Relaxed structures from a DFT study of COS adsorbed on bare TiN(100)

They can include metastable forms and reference structures, such as a clean host or a free molecule. Learned potentials proposed many of the starting structures, and made any amorphous part.

A slab (CN52OSTi52), relaxed in r2SCAN+rVV10 with the first 52 atoms held:
107
Lattice="10.77 0 0 0 10.77 0 0 0 23" pbc="T T F"
N 0 0 5
Ti 2.071 0.414 5
N 4.142 0.828 5
Ti 6.213 1.243 5
N 8.285 1.657 5
Ti 10.356 2.071 5
N 1.657 2.485 5
Ti 3.728 2.9 5
N 5.799 3.314 5
Ti 7.87 3.728 5
N 9.941 4.142 5
Ti 1.243 4.557 5
N 3.314 4.971 5
Ti 5.385 5.385 5
N 7.456 5.799 5
Ti 9.527 6.213 5
N 0.828 6.628 5
Ti 2.9 7.042 5
N 4.971 7.456 5
Ti 7.042 7.87 5
N 9.113 8.285 5
Ti 0.414 8.699 5
N 2.485 9.113 5
Ti 4.557 9.527 5
N 6.628 9.941 5
Ti 8.699 10.356 5
Ti 0 0 7.112
N 2.071 0.414 7.112
Ti 4.142 0.828 7.112
N 6.213 1.243 7.112
Ti 8.285 1.657 7.112
N 10.356 2.071 7.112
Ti 1.657 2.485 7.112
N 3.728 2.9 7.112
Ti 5.799 3.314 7.112
N 7.87 3.728 7.112
Ti 9.941 4.142 7.112
N 1.243 4.557 7.112
Ti 3.314 4.971 7.112
N 5.385 5.385 7.112
Ti 7.456 5.799 7.112
N 9.527 6.213 7.112
Ti 0.828 6.628 7.112
N 2.9 7.042 7.112
Ti 4.971 7.456 7.112
N 7.042 7.87 7.112
Ti 9.113 8.285 7.112
N 0.414 8.699 7.112
Ti 2.485 9.113 7.112
N 4.557 9.527 7.112
Ti 6.628 9.941 7.112
N 8.699 10.356 7.112
Ti 2.08 0.414 9.22
N 4.145 0.827 9.242
Ti 6.222 1.2 9.218
N 8.286 1.651 9.243
Ti 10.358 2.064 9.222
N 1.658 2.484 9.239
Ti 3.729 2.901 9.224
N 5.803 3.307 9.244
Ti 7.871 3.725 9.218
N 9.938 4.144 9.239
Ti 1.242 4.556 9.223
N 3.316 4.974 9.238
Ti 5.385 5.395 9.219
Ti 9.521 6.236 9.245
N 0.824 6.63 9.243
Ti 2.893 7.043 9.221
N 4.975 7.46 9.243
Ti 7.058 7.916 9.246
N 9.11 8.285 9.221
Ti 0.38 8.695 9.241
N 2.488 9.114 9.245
Ti 4.604 9.534 9.217
N 6.63 9.941 9.233
Ti 8.661 10.327 9.245
N 7.454 5.809 9.251
N 10.762 10.765 9.251
Ti 0.016 0.009 11.237
Ti 4.151 0.821 11.239
Ti 8.278 1.645 11.238
Ti 1.66 2.484 11.232
Ti 5.799 3.322 11.229
Ti 9.936 4.139 11.231
Ti 3.321 4.974 11.231
Ti 7.45 5.781 11.237
Ti 0.834 6.625 11.236
Ti 4.979 7.469 11.238
Ti 2.475 9.111 11.229
N 6.209 1.256 11.317
N 7.021 7.86 11.336
Ti 9.103 8.291 11.332
N 4.545 9.525 11.317
N 8.7 10.381 11.336
N 2.076 0.413 11.377
N 10.359 2.068 11.376
N 3.732 2.902 11.376
N 7.867 3.724 11.377
N 1.245 4.554 11.377
N 5.385 5.387 11.377
N 9.53 6.188 11.368
N 2.899 7.045 11.374
N 0.434 8.704 11.368
Ti 6.607 9.956 11.783
C 9.186 8.236 13.525
S 6.504 10.025 13.92
O 9.385 8.107 14.634

A slab (CN52OSTi52), relaxed in rev-vdW-DF2 with the first 52 atoms held:
107
Lattice="10.7851 0 0 0 10.7851 0 0 0 23.0322" pbc="T T F"
N 0 0 5.007
Ti 2.074 0.415 5.007
N 4.148 0.829 5.007
Ti 6.222 1.245 5.007
N 8.297 1.659 5.007
Ti 10.37 2.074 5.007
N 1.659 2.489 5.007
Ti 3.733 2.904 5.007
N 5.807 3.319 5.007
Ti 7.881 3.733 5.007
N 9.955 4.148 5.007
Ti 1.245 4.563 5.007
N 3.319 4.978 5.007
Ti 5.393 5.393 5.007
N 7.466 5.807 5.007
Ti 9.54 6.222 5.007
N 0.829 6.637 5.007
Ti 2.904 7.052 5.007
N 4.978 7.466 5.007
Ti 7.052 7.881 5.007
N 9.126 8.297 5.007
Ti 0.415 8.711 5.007
N 2.489 9.126 5.007
Ti 4.563 9.54 5.007
N 6.637 9.955 5.007
Ti 8.711 10.37 5.007
Ti 0 0 7.122
N 2.074 0.415 7.122
Ti 4.148 0.829 7.122
N 6.222 1.245 7.122
Ti 8.297 1.659 7.122
N 10.37 2.074 7.122
Ti 1.659 2.489 7.122
N 3.733 2.904 7.122
Ti 5.807 3.319 7.122
N 7.881 3.733 7.122
Ti 9.955 4.148 7.122
N 1.245 4.563 7.122
Ti 3.319 4.978 7.122
N 5.393 5.393 7.122
Ti 7.466 5.807 7.122
N 9.54 6.222 7.122
Ti 0.829 6.637 7.122
N 2.904 7.052 7.122
Ti 4.978 7.466 7.122
N 7.052 7.881 7.122
Ti 9.126 8.297 7.122
N 0.415 8.711 7.122
Ti 2.489 9.126 7.122
N 4.563 9.54 7.122
Ti 6.637 9.955 7.122
N 8.711 10.37 7.122
Ti 2.058 0.407 9.239
N 4.144 0.828 9.246
Ti 6.222 1.253 9.22
N 8.296 1.659 9.249
Ti 10.367 2.071 9.218
N 1.66 2.494 9.248
Ti 3.742 2.904 9.22
N 5.807 3.317 9.245
Ti 7.872 3.731 9.222
N 9.954 4.146 9.249
Ti 1.245 4.578 9.235
N 3.317 4.977 9.25
Ti 5.39 5.381 9.219
N 7.469 5.806 9.245
Ti 9.558 6.229 9.236
Ti 2.881 7.047 9.235
N 4.978 7.463 9.246
Ti 7.06 7.878 9.229
N 9.124 8.297 9.247
Ti 0.415 8.709 9.236
N 2.492 9.124 9.248
Ti 4.556 9.541 9.23
N 6.638 9.956 9.247
Ti 8.735 10.374 9.239
N 0.002 0.003 9.287
N 0.827 6.641 9.277
Ti 4.149 0.844 11.236
Ti 8.273 1.656 11.242
Ti 1.677 2.515 11.24
Ti 5.806 3.317 11.242
Ti 9.942 4.13 11.241
Ti 3.335 4.98 11.244
Ti 7.463 5.785 11.235
Ti 5.005 7.453 11.235
Ti 9.003 8.267 11.241
Ti 2.618 9.125 11.241
Ti 6.614 9.964 11.237
Ti 10.769 0.153 11.353
N 2.09 0.415 11.369
N 6.222 1.25 11.389
N 10.361 2.093 11.412
N 3.742 2.901 11.386
N 7.871 3.733 11.386
N 1.254 4.542 11.421
N 5.393 5.383 11.388
N 9.522 6.215 11.363
Ti 0.842 6.508 11.355
N 2.922 7.049 11.361
N 7.042 7.873 11.4
N 0.418 8.7 11.441
N 4.574 9.543 11.401
N 8.699 10.367 11.368
C 0.382 8.873 12.831
O 0.148 10.056 13.271
S 0.664 7.45 13.774

A slab (CN52OSTi52), relaxed in vdW-DF2 with the first 52 atoms held:
107
Lattice="11.0371 0 0 0 11.0371 0 0 0 23.5704" pbc="T T F"
N 0 0 5.124
Ti 2.122 0.424 5.124
N 4.245 0.849 5.124
Ti 6.367 1.274 5.124
N 8.491 1.698 5.124
Ti 10.613 2.122 5.124
N 1.698 2.547 5.124
Ti 3.821 2.972 5.124
N 5.943 3.396 5.124
Ti 8.065 3.821 5.124
N 10.188 4.245 5.124
Ti 1.274 4.67 5.124
N 3.396 5.094 5.124
Ti 5.519 5.519 5.124
N 7.641 5.943 5.124
Ti 9.763 6.367 5.124
N 0.849 6.792 5.124
Ti 2.972 7.217 5.124
N 5.094 7.641 5.124
Ti 7.217 8.065 5.124
N 9.339 8.491 5.124
Ti 0.424 8.915 5.124
N 2.547 9.339 5.124
Ti 4.67 9.763 5.124
N 6.792 10.188 5.124
Ti 8.915 10.613 5.124
Ti 0 0 7.288
N 2.122 0.424 7.288
Ti 4.245 0.849 7.288
N 6.367 1.274 7.288
Ti 8.491 1.698 7.288
N 10.613 2.122 7.288
Ti 1.698 2.547 7.288
N 3.821 2.972 7.288
Ti 5.943 3.396 7.288
N 8.065 3.821 7.288
Ti 10.188 4.245 7.288
N 1.274 4.67 7.288
Ti 3.396 5.094 7.288
N 5.519 5.519 7.288
Ti 7.641 5.943 7.288
N 9.763 6.367 7.288
Ti 0.849 6.792 7.288
N 2.972 7.217 7.288
Ti 5.094 7.641 7.288
N 7.217 8.065 7.288
Ti 9.339 8.491 7.288
N 0.424 8.915 7.288
Ti 2.547 9.339 7.288
N 4.67 9.763 7.288
Ti 6.792 10.188 7.288
N 8.915 10.613 7.288
Ti 6.368 1.284 9.433
Ti 10.61 2.119 9.43
Ti 3.83 2.974 9.434
Ti 8.055 3.816 9.436
Ti 1.274 4.688 9.45
Ti 5.516 5.505 9.432
Ti 7.227 8.061 9.442
Ti 0.425 8.912 9.445
Ti 4.661 9.764 9.444
N 0.002 0.004 9.522
Ti 2.097 0.413 9.465
N 4.24 0.848 9.471
N 8.49 1.697 9.475
N 1.699 2.554 9.476
N 5.942 3.395 9.469
N 10.187 4.242 9.476
N 3.394 5.095 9.475
N 7.644 5.94 9.47
Ti 9.79 6.377 9.46
N 0.846 6.796 9.51
Ti 2.938 7.211 9.46
N 5.096 7.637 9.471
N 9.338 8.49 9.474
N 2.549 9.337 9.475
N 6.792 10.189 9.472
Ti 8.948 10.616 9.464
Ti 4.241 0.874 11.503
Ti 8.454 1.691 11.511
Ti 1.725 2.587 11.509
Ti 5.941 3.394 11.511
Ti 10.168 4.215 11.511
Ti 3.422 5.103 11.513
Ti 7.641 5.907 11.501
Ti 5.136 7.62 11.501
Ti 9.184 8.461 11.51
Ti 2.709 9.332 11.51
Ti 6.757 10.205 11.503
Ti 11.028 0.18 11.646
N 2.142 0.429 11.624
N 6.367 1.28 11.644
N 3.83 2.97 11.642
N 8.053 3.818 11.643
N 5.52 5.507 11.642
N 9.741 6.357 11.619
N 2.997 7.214 11.615
N 8.895 10.609 11.621
N 10.604 2.137 11.675
N 1.284 4.652 11.686
Ti 0.852 6.641 11.655
N 7.207 8.055 11.657
N 0.43 8.891 11.73
N 4.682 9.767 11.658
C 0.393 9.075 13.115
O 0.161 10.267 13.559
S 0.671 7.653 14.101
